Relaxed structures: WSTe on WSeTe

In the stack, the two sheets are strained by up to about 3% to share a cell.

The stack (S7Se7Te14W14), relaxed in r2SCAN+rVV10:
42
Lattice="8.9564 0 0 -4.4782 7.7564 0 0 0 24.8222" pbc="T T F"
Se 3.838 0.739 6.987
Se 0.64 1.847 6.987
Se 6.398 2.955 6.987
Se 3.199 4.063 6.987
Se 0 5.171 6.986
Se -3.199 6.279 6.987
Se 2.559 7.387 6.987
W 0 0 8.614
W 5.757 1.108 8.613
W 2.56 2.217 8.613
W -0.64 3.323 8.613
W 5.119 4.432 8.613
W 1.919 5.541 8.613
W -1.28 6.649 8.613
Te 3.838 0.74 10.489
Te 0.642 1.847 10.485
Te 6.398 2.952 10.488
Te 3.2 4.065 10.485
Te -0.001 5.17 10.481
Te -3.199 6.278 10.487
Te 2.557 7.388 10.487
Te 5.429 0.91 14.46
Te -0.333 2.018 14.464
Te 2.868 3.121 14.464
Te 6.066 4.234 14.462
Te 0.312 5.342 14.468
Te 3.51 6.448 14.463
Te -2.248 7.558 14.462
W 0.31 0.17 16.345
W 3.509 1.278 16.346
W 6.706 2.387 16.346
W 0.949 3.494 16.347
W 4.148 4.602 16.345
W -1.609 5.71 16.346
W 1.591 6.819 16.346
S 5.428 0.907 17.81
S -0.33 2.017 17.81
S 2.869 3.126 17.81
S 6.067 4.234 17.811
S 0.311 5.341 17.811
S 3.508 6.449 17.811
S -2.248 7.557 17.81
